Relaxed crystal structures

PbZrS3 (Pnma), relaxed in PBE:
{"group": "Pnma", "cell": {"a": 9.358, "b": 3.81, "c": 14.131}, "sites": [["Pb", "4c", 0.0334, 0.25, 0.171], ["Zr", "4c", 0.1639, 0.25, 0.547], ["S", "4c", 0.0074, 0.25, 0.3957], ["S", "4c", 0.1737, 0.25, 0.9885], ["S", "4c", 0.2668, 0.25, 0.7126]]}

PbHfS3 (Pnma), relaxed in PBE:
{"group": "Pnma", "cell": {"a": 9.314, "b": 3.78, "c": 14.178}, "sites": [["Pb", "4c", 0.0325, 0.25, 0.1715], ["Hf", "4c", 0.1626, 0.25, 0.5482], ["S", "4c", 0.0098, 0.25, 0.3964], ["S", "4c", 0.1752, 0.25, 0.9903], ["S", "4c", 0.2649, 0.25, 0.7121]]}

Lu2S3 (Pnma), relaxed in PBE:
{"group": "Pnma", "cell": {"a": 10.443, "b": 3.783, "c": 10.387}, "sites": [["Lu", "4c", 0.989, 0.25, 0.3128], ["Lu", "4c", 0.3081, 0.25, 0.5035], ["S", "4c", 0.0458, 0.25, 0.8732], ["S", "4c", 0.8818, 0.25, 0.5555], ["S", "4c", 0.226, 0.25, 0.1926]]}

LaLuS3 (Pnma), relaxed in PBE:
{"group": "Pnma", "cell": {"a": 8.11, "b": 3.96, "c": 14.54}, "sites": [["La", "4c", 0.8677, 0.25, 0.1975], ["Lu", "4c", 0.1925, 0.25, 0.5434], ["S", "4c", -0.004, 0.25, 0.3901], ["S", "4c", 0.1569, 0.25, 0.9501], ["S", "4c", 0.3429, 0.25, 0.7076]]}

LaLuSeS2 (Pnma), relaxed in PBE:
{"group": "Pnma", "cell": {"a": 9.585, "b": 4.003, "c": 12.913}, "sites": [["La", "4c", 0.2569, 0.25, 0.4908], ["Lu", "4c", -0.0027, 0.25, 0.7544], ["S", "4c", 0.2487, 0.25, 0.8337], ["S", "4c", 0.0608, 0.25, 0.1091], ["Se", "4c", 0.4389, 0.25, 0.1084]]}

LaLuS3 (Cmcm), relaxed in PBE:
{"group": "Cmcm", "cell": {"a": 3.927, "b": 12.668, "c": 9.559}, "sites": [["La", "4c", 0, 0.2537, 0.25], ["Lu", "4a", 0, 0, 0], ["S", "4c", 0, 0.9158, 0.25], ["S", "8f", 0, 0.3598, 0.5617]]}

Lu2S3 (Pnma), relaxed in PBE:
{"group": "Pnma", "cell": {"a": 10.726, "b": 3.884, "c": 11.919}, "sites": [["Lu", "4c", 0.1137, 0.25, 0.2608], ["Lu", "4c", 0.1432, 0.25, 0.9252], ["S", "4c", 0.3667, 0.25, 0.2732], ["S", "4c", 0.3839, 0.25, 0.5879], ["S", "4c", 0.3825, 0.25, 0.9035]]}

Dy2SeS2 (Pnma), relaxed in PBE:
{"group": "Pnma", "cell": {"a": 10.917, "b": 4.013, "c": 12.482}, "sites": [["Dy", "4c", 0.114, 0.25, 0.2535], ["Dy", "4c", 0.1445, 0.25, 0.9278], ["S", "4c", 0.3657, 0.25, 0.282], ["S", "4c", 0.3843, 0.25, 0.5869], ["Se", "4c", 0.3954, 0.25, 0.9047]]}

LaHoSeS2 (Pnma), relaxed in PBE:
{"group": "Pnma", "cell": {"a": 10.924, "b": 4.175, "c": 13.305}, "sites": [["La", "4c", 0.1236, 0.25, 0.6035], ["Ho", "4c", 0.1259, 0.25, 0.9202], ["S", "4c", 0.3796, 0.25, 0.5519], ["S", "4c", 0.3703, 0.25, 0.9568], ["Se", "4c", 0.3731, 0.25, 0.2674]]}

Sm2S3 (Pnma), relaxed in PBE:
{"group": "Pnma", "cell": {"a": 7.437, "b": 3.993, "c": 15.499}, "sites": [["Sm", "4c", 0.1436, 0.25, 0.2045], ["Sm", "4c", 0.7653, 0.25, 0.5435], ["S", "4c", 0.0096, 0.25, 0.3914], ["S", "4c", 0.8751, 0.25, 0.9324], ["S", "4c", 0.1472, 0.25, 0.7814]]}

LaErSeS2 (Pnma), relaxed in PBE:
{"group": "Pnma", "cell": {"a": 10.901, "b": 4.164, "c": 13.269}, "sites": [["La", "4c", 0.1235, 0.25, 0.6043], ["Er", "4c", 0.126, 0.25, 0.9211], ["S", "4c", 0.3801, 0.25, 0.5525], ["S", "4c", 0.3699, 0.25, 0.9568], ["Se", "4c", 0.3729, 0.25, 0.2687]]}
